Relaxed structures: P63/mmc Ti(0001) on Pm-3m ZrRu(111)

7 cells of Ti(0001) on 3 of ZrRu(111), with [5-4-10] along [1-21]; the film is strained by +2.8% and +2.8% in the plane and −1.8% along its normal. The learned potential PET-MAD placed the film on the substrate, for up to three pairs of terminations. DFT then relaxed up to 6 Å on each side of the interface, with the rest of the substrate held and the rest of the film rigid, and the same atoms of each slab alone.

The interface (Ru21Ti35Zr21), relaxed in r2SCAN+rVV10:
77
Lattice="0 7.9709 0 -6.903 -3.9854 0 0 0 35.84" pbc="T T F"
Zr -4.601 2.656 6.577
Zr 0.001 2.656 6.577
Zr -2.3 6.641 6.577
Ru -2.303 1.324 7.523
Ru -4.604 5.309 7.523
Ru -0.002 5.309 7.523
Zr -4.603 -0.002 8.27
Zr -2.302 3.983 8.27
Zr -0.001 7.969 8.27
Ru -4.604 2.654 9.245
Ru -0.002 2.654 9.245
Ru -2.303 6.64 9.245
Zr -4.603 -2.658 10.2
Zr -2.302 1.328 10.2
Zr -0.001 5.313 10.2
Ru -4.603 -0.002 11.145
Ru -2.302 3.984 11.145
Ru -0.001 7.969 11.145
Zr -2.301 -1.329 12.097
Zr -4.602 2.657 12.097
Zr 0 2.657 12.097
Ru -4.602 -2.657 13.036
Ru -2.301 1.328 13.036
Ru 0 5.314 13.036
Zr -4.601 -0.001 13.968
Zr -6.895 3.985 13.972
Zr -2.295 3.978 13.972
Ru -6.893 -1.332 14.881
Ru -4.595 2.65 14.912
Ru -2.292 6.639 14.911
Zr -2.307 1.286 15.835
Zr -4.555 5.317 15.834
Zr -0.015 5.334 15.837
Ru -4.584 -0.012 16.774
Ru -6.901 3.977 16.773
Ru -2.286 3.987 16.774
Zr -6.894 -1.336 17.636
Zr -4.599 2.649 17.741
Zr -2.281 6.641 17.956
Ru -4.584 -2.644 18.515
Ru -2.277 1.324 18.517
Ru -0.005 5.278 18.52
Ti -5.094 -0.056 19.721
Ti -1.982 3.56 19.732
Ti -6.644 -3.499 19.75
Ti -4.579 2.652 20.571
Ti -2.509 0.568 20.674
Ti -3.798 5.497 20.673
Ti -0.525 5.911 20.674
Ti -6.9 -1.31 22.442
Ti -4.002 -0.712 22.661
Ti -0.934 -0.132 22.674
Ti -5.792 1.399 22.691
Ti -2.882 2.284 22.679
Ti -5.116 4.336 22.67
Ti -1.948 4.888 22.673
Ti -6.567 -3.022 24.869
Ti -5.581 -0.175 24.869
Ti -2.623 0.394 24.869
Ti -4.595 2.672 24.869
Ti -1.636 3.241 24.869
Ti -3.609 5.518 24.869
Ti -0.65 6.088 24.869
Ti -6.894 -1.313 27.187
Ti -3.936 -0.743 27.187
Ti -0.977 -0.174 27.187
Ti -5.908 1.534 27.187
Ti -2.949 2.103 27.187
Ti -4.922 4.381 27.187
Ti -1.963 4.95 27.187
Ti -6.561 -3.01 29.316
Ti -5.575 -0.164 29.316
Ti -2.616 0.406 29.316
Ti -4.589 2.683 29.316
Ti -1.63 3.252 29.316
Ti -3.603 5.53 29.316
Ti -0.644 6.099 29.316

The strained slab of P63/mmc Ti(0001) alone (Ti35), relaxed in r2SCAN+rVV10:
35
Lattice="0 7.9709 0 -6.903 -3.9854 0 0 0 22.4" pbc="T T F"
Ti -6.594 -3.035 6.776
Ti -5.608 -0.189 6.778
Ti -2.649 0.38 6.777
Ti -4.622 2.657 6.778
Ti -1.664 3.227 6.778
Ti -3.636 5.505 6.775
Ti -0.678 6.073 6.776
Ti -6.882 -1.319 8.891
Ti -3.923 -0.749 8.891
Ti -0.964 -0.179 8.891
Ti -5.897 1.528 8.891
Ti -2.937 2.096 8.891
Ti -4.909 4.377 8.891
Ti -1.952 4.944 8.891
Ti -6.563 -3.022 11.2
Ti -5.577 -0.175 11.2
Ti -2.618 0.394 11.2
Ti -4.591 2.671 11.2
Ti -1.632 3.241 11.2
Ti -3.605 5.518 11.2
Ti -0.646 6.088 11.2
Ti -6.89 -1.313 13.518
Ti -3.931 -0.744 13.518
Ti -0.973 -0.174 13.518
Ti -5.904 1.534 13.518
Ti -2.945 2.103 13.518
Ti -4.918 4.38 13.518
Ti -1.959 4.95 13.518
Ti -6.557 -3.011 15.647
Ti -5.571 -0.164 15.647
Ti -2.612 0.405 15.647
Ti -4.585 2.683 15.647
Ti -1.626 3.252 15.647
Ti -3.599 5.529 15.647
Ti -0.64 6.099 15.647

The interface (Ru21Ti35Zr21), relaxed in r2SCAN+rVV10:
77
Lattice="0 7.9709 0 -6.903 -3.9854 0 0 0 35.84" pbc="T T F"
Ru -2.303 1.32 6.676
Ru -4.604 5.306 6.676
Ru -0.002 5.306 6.676
Zr -4.601 -0.007 7.24
Zr -6.902 3.979 7.24
Zr -2.3 3.979 7.24
Ru -4.603 2.655 8.262
Ru -0.001 2.655 8.262
Ru -2.302 6.64 8.262
Zr -2.3 1.326 9.137
Zr -4.601 5.312 9.137
Zr 0.001 5.312 9.137
Ru -4.603 -0.002 10.075
Ru -2.302 3.983 10.075
Ru -0.001 7.969 10.075
Zr -6.902 -1.329 11.008
Zr -2.3 -1.329 11.008
Zr -4.601 2.657 11.008
Ru -4.602 -2.657 11.97
Ru -2.301 1.328 11.97
Ru 0 5.314 11.97
Zr -4.602 0 12.909
Zr 0 0 12.909
Zr -2.301 3.985 12.909
Ru -6.901 -1.329 13.838
Ru -4.596 2.656 13.839
Ru -2.298 6.639 13.839
Zr -6.899 1.326 14.779
Zr -2.292 1.327 14.778
Zr -4.597 5.308 14.78
Ru -4.596 -0.005 15.673
Ru -6.896 3.984 15.684
Ru -2.292 3.98 15.708
Zr -4.572 2.675 16.662
Zr -0.019 2.655 16.663
Zr -2.278 6.609 16.661
Ru -2.275 1.338 17.597
Ru -4.584 5.283 17.596
Ru -0.008 5.312 17.59
Zr -4.578 -0.013 18.427
Zr -6.883 3.978 18.541
Zr -2.28 3.975 18.696
Ti -6.745 -1.4 19.897
Ti -2.292 -1.172 19.908
Ti -4.709 2.561 19.888
Ti -2.254 1.423 20.187
Ti -4.526 5.225 20.189
Ti -0.081 5.287 20.171
Ti -4.591 0 20.995
Ti -6.881 3.992 21.592
Ti -0.871 2.899 22.478
Ti -3.959 3.297 22.486
Ti -2.054 5.736 22.487
Ti -4.946 -1.934 22.693
Ti -2.746 0.642 22.697
Ti -6.093 1.265 22.694
Ti -6.565 -2.289 24.744
Ti -1.634 -0.581 24.744
Ti -4.593 -0.012 24.744
Ti -2.62 2.266 24.744
Ti -5.579 2.835 24.744
Ti -0.648 4.543 24.744
Ti -3.606 5.112 24.744
Ti -4.923 -1.721 27.062
Ti -2.951 0.556 27.062
Ti -5.909 1.126 27.062
Ti -0.978 2.834 27.062
Ti -3.937 3.403 27.062
Ti -6.895 3.973 27.062
Ti -1.965 5.681 27.062
Ti -6.577 -2.288 29.191
Ti -1.647 -0.581 29.191
Ti -4.605 -0.011 29.191
Ti -2.633 2.266 29.191
Ti -5.591 2.836 29.191
Ti -0.661 4.544 29.191
Ti -3.619 5.113 29.191
